Relaxed surfaces of CaSiGe (R-3m)

Miller indices refer to the conventional cell with roughly a = 3.9 Å, c = 30.4 Å. A slab's termination, or an adsorbate's site, needn't be the most stable one. Unless it was free, the lattice is the bulk crystal's, which may come from another functional.

A (10-17) slab (20 Ca, 20 Ge and 20 Si atoms), relaxed in r2SCAN+rVV10:
60
Lattice="7.8277 0 0 -1.9569 12.8867 0 0 0 26.9209" pbc="T T F"
Ge 3.925 0.424 7.675
Ge -0.009 0.513 7.68
Si 1.16 6.816 7.791
Si 6.674 6.807 7.811
Ca 3.917 4.301 7.875
Ge 2.006 1.896 8.003
Ge 5.823 1.911 8.023
Ca 0.005 4.054 7.96
Ca -0.013 11.223 8.236
Ca 3.926 11.173 8.182
Si 1.872 8.879 8.807
Si 5.952 8.872 8.811
Si 3.912 8.77 10.191
Si -0.001 8.962 10.337
Ge 1.984 2.7 10.484
Ge 5.843 2.704 10.508
Ca 1.881 6.445 10.645
Ca 5.94 6.45 10.685
Ca -0.012 0.494 10.828
Ca 3.926 0.456 10.805
Ge 3.912 4.243 10.829
Ge 0 4.127 10.927
Si 3.919 10.948 11.328
Si -0.006 11.077 11.458
Si 1.996 10.989 12.857
Si 5.831 10.989 12.865
Ge 3.905 4.869 13.246
Ge 0.01 4.838 13.307
Ca 3.916 8.604 13.331
Ca -0.003 8.653 13.371
Ca 1.96 2.564 13.502
Ca 5.869 2.612 13.541
Ge 5.88 6.347 13.627
Ge 1.947 6.378 13.566
Si 3.954 0.227 14.007
Si 7.789 0.227 14.015
Si 1.963 0.139 15.414
Si 5.867 0.269 15.545
Ge 1.957 7.089 15.945
Ge 5.873 6.973 16.043
Ca 1.97 10.722 16.045
Ca 5.859 10.76 16.067
Ca 0.076 4.772 16.227
Ca 3.845 4.766 16.188
Ge -0.027 8.516 16.389
Ge 3.942 8.512 16.365
Si 1.958 2.254 16.535
Si 5.873 2.446 16.682
Si 0.085 2.337 18.066
Si 3.833 2.345 18.062
Ca 0.014 12.88 18.637
Ca 5.859 0.043 18.691
Ca 1.952 7.162 18.913
Ge -0.048 9.32 18.87
Ge 3.962 9.305 18.85
Ca 5.868 6.915 18.997
Si 0.798 4.4 19.082
Si 3.111 4.41 19.062
Ge 1.967 10.703 19.193
Ge 5.861 10.793 19.197

A (1 1 -2 12) slab (14 Ca, 14 Ge and 14 Si atoms), relaxed in r2SCAN+rVV10:
42
Lattice="6.779 0 0 2.2597 12.837 0 0 0 24.9551" pbc="T T F"
Ge 4.567 3.666 7.624
Ca 5.664 0.655 7.944
Ge 6.953 3.761 7.903
Ca 5.735 6.544 7.889
Si 3.758 8.664 8.247
Si 2.076 10.243 8.25
Ge 1.276 1.779 8.904
Ca 2.421 5.482 9.095
Si 7.889 8.242 9.169
Ca 4.385 11.686 9.457
Ge 3.488 2.571 9.551
Si 5.624 8.962 9.833
Ge 4.487 0.535 10.568
Si 4.499 7.015 10.733
Ca 5.706 4.106 10.816
Ge 6.819 1.303 11.114
Ca 7.858 10.631 11.074
Si 2.226 7.743 11.306
Si 1.123 5.772 12.116
Ge 3.38 12.153 12.189
Ca 2.29 2.875 12.29
Ca 4.489 9.384 12.665
Ge 3.399 0.106 12.766
Si 5.656 6.487 12.839
Si 4.553 4.516 13.649
Ge 6.739 10.956 13.841
Ca 5.7 1.628 13.881
Ca 7.852 8.153 14.139
Si 2.28 5.244 14.222
Ge 2.292 11.724 14.387
Si 1.155 3.297 15.122
Ge 3.291 9.688 15.405
Ca 2.394 0.573 15.498
Si 5.669 4.017 15.786
Ca 4.358 6.777 15.86
Ge 5.503 10.48 16.052
Si 4.703 2.017 16.705
Si 3.021 3.595 16.708
Ca 7.893 11.605 17.011
Ca 1.044 5.715 17.066
Ge 6.605 8.498 17.052
Ge 2.212 8.593 17.332

A (10-14) slab (10 Ca, 10 Ge and 10 Si atoms), relaxed in r2SCAN+rVV10:
30
Lattice="3.9138 0 0 0 11.1329 0 0 0 28.8317" pbc="T T F"
Ca 1.957 7.34 7.587
Ge 0 9.638 7.567
Si 0 5.066 7.761
Ge 1.957 10.854 8.384
Ca 0 2.09 8.657
Si 1.957 4.569 9.04
Ca 0 8.773 10.641
Si 1.957 6.364 10.681
Ge 1.957 11.046 10.925
Ge 0 1.302 11.573
Ca 1.957 3.569 11.898
Si 0 6.005 12.098
Si 0 7.813 13.7
Ca 1.957 10.231 13.815
Ge 0 1.372 14.075
Ge 1.957 2.756 14.757
Ca 0 5.03 15.017
Si 1.957 7.448 15.132
Si 1.957 9.256 16.734
Ca 0 0.559 16.933
Ge 1.957 2.825 17.259
Ge 0 4.214 17.907
Ca 1.957 6.488 18.191
Si 0 8.896 18.151
Si 0 10.692 19.792
Ca 1.957 2.038 20.175
Ge 0 4.407 20.448
Si 1.957 10.195 21.071
Ca 0 7.921 21.245
Ge 1.957 5.622 21.265

A (21-34) slab (18 Ca, 18 Ge and 18 Si atoms), relaxed in r2SCAN+rVV10:
54
Lattice="10.355 0 0 -1.4793 10.3167 0 0 0 25.707" pbc="T T F"
Ge 4.465 9.923 7.268
Ca 2.292 7.742 7.608
Ge 8.281 0.128 7.667
Ca 0.167 2.367 8.033
Si 2.216 4.673 8.177
Si 0.258 5.842 8.545
Ge 0.627 10.142 8.535
Ca 8.756 8.099 8.646
Ge 4.435 0.457 9.028
Ca 6.657 2.471 9.228
Si 8.823 4.602 9.401
Si 6.929 5.971 9.631
Ca 5.156 8.231 9.983
Ge 8.809 0.013 10.087
Si 3.008 5.91 10.07
Ge 0.793 0.72 10.431
Ca 2.985 2.798 10.443
Si 5.139 4.927 10.724
Si -0.69 6.031 11.194
Ca 1.395 8.304 11.158
Ge 5.113 0.048 11.414
Ge 7.355 1.11 11.75
Ca 9.688 3.012 11.87
Si 1.57 5.225 11.91
Ca 8.115 8.471 12.44
Si 5.928 6.334 12.509
Ge 1.499 0.164 12.74
Ge 3.679 1.32 12.967
Si 8.126 5.468 13.198
Ca 5.938 3.33 13.267
Si 2.128 6.577 13.797
Ca 4.365 8.79 13.837
Ge 8.178 0.375 13.957
Ge 0.065 1.436 14.293
Ca 2.303 3.497 14.549
Si 4.388 5.77 14.513
Si 8.914 6.875 14.983
Ge 4.385 0.765 15.276
Ca 0.713 9.004 15.264
Ge 6.723 1.472 15.62
Si 0.69 5.891 15.637
Ca 8.897 3.57 15.724
Si 7.124 5.83 16.076
Si 5.23 7.199 16.306
Ca 7.396 9.33 16.479
Ge 0.742 1.028 16.679
Ca 5.297 3.703 17.061
Ge 3.071 1.66 17.172
Si 3.44 5.96 17.162
Si 1.482 7.129 17.53
Ca 3.531 9.434 17.674
Ge 7.251 1.357 18.04
Ca 1.406 4.06 18.099
Ge 9.588 1.878 18.439

A (11-26) slab (12 Ca, 12 Ge and 12 Si atoms), relaxed in r2SCAN+rVV10:
36
Lattice="6.779 0 0 2.2597 10.9012 0 0 0 26.0176" pbc="T T F"
Ca 6.909 2.47 7.781
Si 2.375 4.333 8.3
Ge 7.874 10.606 8.262
Ge 3.473 10.691 8.383
Ca 2.166 7.444 9.238
Ca 3.408 1.62 9.286
Si 7.347 4.992 9.589
Ge 4.521 9.096 9.93
Si 5.558 3.578 10.2
Ge 6.796 9.93 10.364
Si 3.34 4.567 10.473
Ca 6.801 0.889 11.189
Ca 5.588 6.597 11.213
Si 2.295 2.902 11.924
Ge 7.946 8.413 11.921
Ge 3.467 9.293 12.246
Si 6.816 3.817 12.258
Ca 3.467 0.178 13.024
Ca 2.182 5.805 12.993
Si 5.612 2.166 13.76
Ge 4.442 7.591 13.772
Si 3.354 3.081 14.094
Ge 6.742 8.471 14.097
Ca 5.627 5.094 14.828
Ca 2.321 10.287 14.804
Si 2.309 1.416 15.545
Ge 7.892 6.955 15.654
Si 6.87 2.405 15.818
Ge 3.388 7.788 16.087
Si 5.081 0.991 16.428
Ca 2.241 4.363 16.732
Ca 5.743 9.44 16.78
Ge 4.436 6.193 17.634
Si 3.274 1.65 17.718
Ge 6.814 6.279 17.756
Ca 5.519 3.513 18.237

A (12-32) slab (18 Ca, 18 Ge and 18 Si atoms), relaxed in r2SCAN+rVV10:
54
Lattice="10.355 0 0 -4.4379 10.2101 0 0 0 26.093" pbc="T T F"
Ge 2.214 0.407 7.443
Ca 0.084 2.586 7.722
Ge 4.567 0.129 7.856
Si 2.18 4.608 8.25
Ca 2.147 7.783 8.316
Ge 4.323 10.007 8.575
Ca 6.57 2.311 8.707
Si 0.213 5.594 8.909
Si 6.569 5.406 9.028
Ca -1.69 7.735 9.325
Ge 0.732 0.136 9.388
Si -1.716 4.386 9.473
Ca 3.018 2.232 10.027
Ge 0.661 9.644 10.176
Si 2.993 5.324 10.363
Ge 7.403 0.201 10.659
Si 5.208 4.373 10.69
Ca 5.155 7.526 10.673
Ca -0.727 2.103 11.347
Ge -2.977 9.385 11.541
Si -0.695 5.214 11.566
Si 1.522 4.23 11.963
Ge 3.685 0.142 12.054
Ca 1.423 7.319 12.062
Ca 5.931 2.054 12.639
Ge 3.704 9.254 12.724
Si 5.916 5.128 12.877
Si 8.137 4.118 13.216
Ge 5.912 10.202 13.369
Ca -2.233 7.191 13.454
Ca 2.276 1.926 14.031
Ge 0.014 9.103 14.039
Si 2.176 5.015 14.13
Si 4.393 4.032 14.527
Ge 2.237 10.07 14.552
Ca 4.426 7.143 14.746
Ca 8.898 1.72 15.42
Si -1.51 4.873 15.403
Ge -3.705 9.045 15.434
Si 0.705 3.921 15.73
Ge -1.401 9.812 15.917
Ca 0.68 7.013 16.066
Si 5.415 4.859 16.621
Ge 2.966 9.11 16.705
Ca 5.388 1.511 16.768
Si 7.484 3.84 17.065
Si 3.485 3.651 17.185
Ca -2.872 6.935 17.386
Ge 5.293 9.448 17.518
Ca 1.551 1.463 17.777
Si 1.518 4.637 17.843
Ge -0.869 9.116 18.237
Ca 3.614 6.66 18.371
Ge 1.485 8.838 18.65

A (11-20) slab (12 Ca, 12 Ge and 12 Si atoms), relaxed in r2SCAN+rVV10:
36
Lattice="6.779 0 0 2.2597 10.1743 0 0 0 24.8046" pbc="T T F"
Ge 4.619 0.196 7.133
Ge 4.457 9.997 7.15
Ca 2.229 7.892 7.414
Ca 6.927 2.435 7.483
Si 2.308 4.584 7.545
Si 7.326 5.714 8.455
Ca 3.433 2.37 9.283
Ca 5.59 7.867 9.31
Ge 7.85 9.946 9.348
Ge 1.203 0.372 9.37
Si 3.371 5.599 9.433
Si 5.569 4.544 9.49
Ca 2.187 7.708 11.285
Ge 4.506 0.517 11.424
Ca 6.825 2.462 11.378
Si 2.309 4.606 11.397
Si 6.797 5.561 11.37
Ge 4.507 9.655 11.415
Ge 7.926 9.645 13.344
Ge 1.146 0.507 13.353
Si 5.635 4.601 13.398
Si 3.344 5.556 13.371
Ca 5.607 7.701 13.39
Ca 3.466 2.454 13.483
Si 2.282 4.563 15.335
Si 6.863 5.618 15.278
Ge 4.582 0.216 15.42
Ge 4.45 9.79 15.398
Ca 6.842 2.295 15.458
Ca 2.22 7.792 15.485
Si 5.106 4.448 16.313
Si 3.345 5.578 17.223
Ca 5.505 7.727 17.285
Ca 3.424 2.27 17.354
Ge 1.196 0.165 17.618
Ge 7.813 9.966 17.635

A (01-12) slab (10 Ca, 10 Ge and 10 Si atoms), relaxed in r2SCAN+rVV10:
30
Lattice="3.9138 0 0 0 10.4222 0 0 0 30.4848" pbc="T T F"
Ca 0 2.608 7.647
Ge 1.957 0.115 7.727
Si 0 5.484 8.271
Ge 0 0.037 9.208
Si 1.957 4.463 9.214
Ca 1.957 7.591 9.223
Ca 1.957 1.738 10.824
Ge 0 8.993 11.193
Si 1.957 4.701 11.589
Si 0 3.519 12.428
Ge 1.957 9.715 12.564
Ca 0 6.557 12.96
Ca 0 0.958 14.152
Ge 1.957 8.215 14.563
Si 0 3.956 14.798
Si 1.957 2.792 15.687
Ge 0 8.955 15.922
Ca 1.957 5.789 16.333
Ca 1.957 0.191 17.525
Ge 0 7.455 17.921
Si 1.957 3.229 18.057
Si 0 2.047 18.896
Ge 1.957 8.177 19.292
Ca 0 5.01 19.661
Si 0 2.285 21.271
Ge 1.957 6.711 21.277
Ca 0 9.579 21.262
Si 1.957 1.264 22.213
Ca 1.957 4.14 22.838
Ge 0 6.633 22.758

A (12-38) slab (18 Ca, 18 Ge and 18 Si atoms), relaxed in r2SCAN+rVV10:
54
Lattice="10.355 0 0 2.9586 10.7326 0 0 0 26.7944" pbc="T T F"
Ca 10.421 2.515 7.839
Ge 11.805 10.716 8.255
Si 2.231 4.252 8.719
Ge 3.806 10.507 8.672
Ca 6.562 1.953 8.8
Ge 7.972 9.896 9.187
Ca 2.167 7.352 9.449
Si 10.607 5.079 9.6
Si 6.548 4.848 9.694
Ca 2.971 1.543 9.94
Si 8.647 3.805 9.893
Ge 10.282 9.981 9.999
Ca 8.643 7.011 10.482
Ge 4.429 9.007 10.515
Si 2.972 4.465 10.969
Si 5.187 3.449 11.086
Ca 9.62 1.085 11.199
Ge 6.661 9.707 11.288
Ge 11.099 8.591 11.835
Ca 5.158 6.396 11.9
Si 9.658 4.066 12.113
Si 1.516 3.005 12.253
Ca 5.898 0.718 12.373
Ge 2.999 9.351 12.574
Ge 7.404 8.083 13.008
Ca 11.766 5.962 13.108
Si 8.126 2.588 13.419
Si 5.927 3.659 13.375
Ca 2.287 0.285 13.686
Ge 9.608 8.896 13.786
Ge 3.657 7.629 14.22
Ca 8.155 5.529 14.421
Si 2.182 3.242 14.541
Si 4.395 2.181 14.681
Ca 11.854 10.584 14.894
Ge 5.913 8.388 14.96
Ge 10.351 7.273 15.506
Ca 4.434 5.162 15.595
Si 8.867 2.798 15.709
Si 0.726 1.782 15.826
Ge 2.228 7.972 16.28
Ca 8.369 9.969 16.312
Ge 6.73 6.999 16.796
Si 5.407 2.442 16.901
Ca 11.082 4.704 16.855
Si 7.505 1.399 17.1
Si 3.446 1.168 17.194
Ca 4.49 9.628 17.345
Ge 9.039 7.083 17.608
Ca 7.491 4.294 17.995
Si 1.467 1.995 18.075
Ge 2.851 6.472 18.123
Ge 5.206 6.264 18.539
Ca 3.632 3.731 18.955

A (2 1 -3 10) slab (18 Ca, 18 Ge and 18 Si atoms), relaxed in r2SCAN+rVV10:
54
Lattice="10.355 0 0 1.4793 11.0342 0 0 0 26.0872" pbc="T T F"
Ca 7.244 3.571 7.772
Si 5.088 1.605 8.019
Ge 5.845 6.189 8.06
Ge 8.19 6.398 8.414
Ca 3.59 4.182 8.59
Ca 6.732 9.53 9.063
Si 1.432 2.076 9.197
Ge 2.133 6.712 9.194
Ge 4.371 7.686 9.337
Si 6.647 1.088 9.617
Ca 10.385 4.719 9.825
Si 3.636 1.368 9.898
Ca 2.964 10.227 10.205
Si 8.248 2.638 10.435
Ge 11.117 8.242 10.525
Ge 8.865 7.262 10.611
Si 10.421 1.865 11.15
Ca 6.597 5.265 11.066
Si 4.4 3.109 11.444
Ca 9.684 10.698 11.565
Ge 5.105 7.743 11.787
Ge 7.367 8.756 11.873
Ca 2.892 5.793 12.12
Si 6.63 2.395 12.252
Ca 4.482 0.268 12.635
Si 0.724 3.609 12.695
Ge 1.471 8.264 13.021
Ge 3.707 9.342 13.066
Si 2.974 2.963 13.392
Ca 9.571 6.304 13.452
Si 7.423 4.177 13.835
Ca 0.806 0.779 13.967
Ge 8.166 8.85 14.214
Ge 10.428 9.864 14.3
Ca 5.849 6.908 14.522
Si 9.653 3.463 14.643
Si 3.632 4.707 14.937
Ca 7.456 1.307 15.021
Ge 6.668 10.345 15.476
Ge 4.415 9.364 15.562
Si 5.805 3.934 15.652
Ca 2.214 7.379 15.883
Si 10.417 5.204 16.189
Ca 3.668 1.853 16.262
Si 7.407 5.484 16.47
Ge 11.162 9.92 16.75
Si 2.267 4.496 16.89
Ge 3.045 10.894 16.893
Ca 8.801 8.076 17.025
Ca 10.463 2.39 17.497
Ge 5.863 0.174 17.673
Ge 8.209 0.383 18.027
Si 8.965 4.967 18.068
Ca 6.809 3.001 18.315

A (01-15) slab (10 Ca, 10 Ge and 10 Si atoms), relaxed in r2SCAN+rVV10 with the first 12 atoms held:
30
Lattice="3.9138 0 0 1.9569 11.6374 0 0 0 29.3609" pbc="T T F"
Ca 1.957 10.523 11.943
Ca 3.914 4.525 12.49
Ge 1.957 7.701 12.961
Si 3.914 1.575 13.437
Si 1.957 0.19 13.96
Ge 1.957 5.702 14.436
Ca 3.914 8.878 14.907
Ca 1.957 2.88 15.453
Ge 3.914 6.055 15.924
Si 3.914 11.567 16.4
Si 1.957 10.182 16.923
Ge 3.914 4.057 17.399
Si 1.957 3.288 8.09
Si 3.914 4.583 8.388
Ge 1.957 9.658 8.488
Ca 1.957 0.486 8.947
Ca 1.957 6.547 9.326
Ge 3.914 9.295 9.928
Si 1.957 3.231 10.537
Si 3.914 1.822 11.035
Ge 3.914 7.413 11.489
Ca 1.957 7.225 17.929
Ca 3.914 1.211 18.466
Ge 1.957 4.325 18.875
Si 1.957 9.821 19.358
Si 3.914 8.489 20
Ge 1.957 2.395 20.428
Ca 3.914 5.195 20.835
Ca 3.914 11.242 21.311
Ge 3.914 2.233 21.963

A (0001) slab (4 Ca, 4 Ge and 4 Si atoms), relaxed in r2SCAN+rVV10 with the first 6 atoms held:
12
Lattice="3.9138 0 0 -1.9569 3.3895 0 0 0 33.3951" pbc="T T F"
Si 0 0 12.634
Si 1.957 1.13 13.592
Ca 0 0 15.711
Ge 0 2.26 17.684
Ge 1.957 1.13 18.716
Ca 0 0 20.69
Ge 0 0 7.599
Ge 0 2.26 8.489
Ca 1.957 1.13 10.479
Si 0 2.26 22.827
Si 0 0 23.771
Ca 0 2.26 25.88
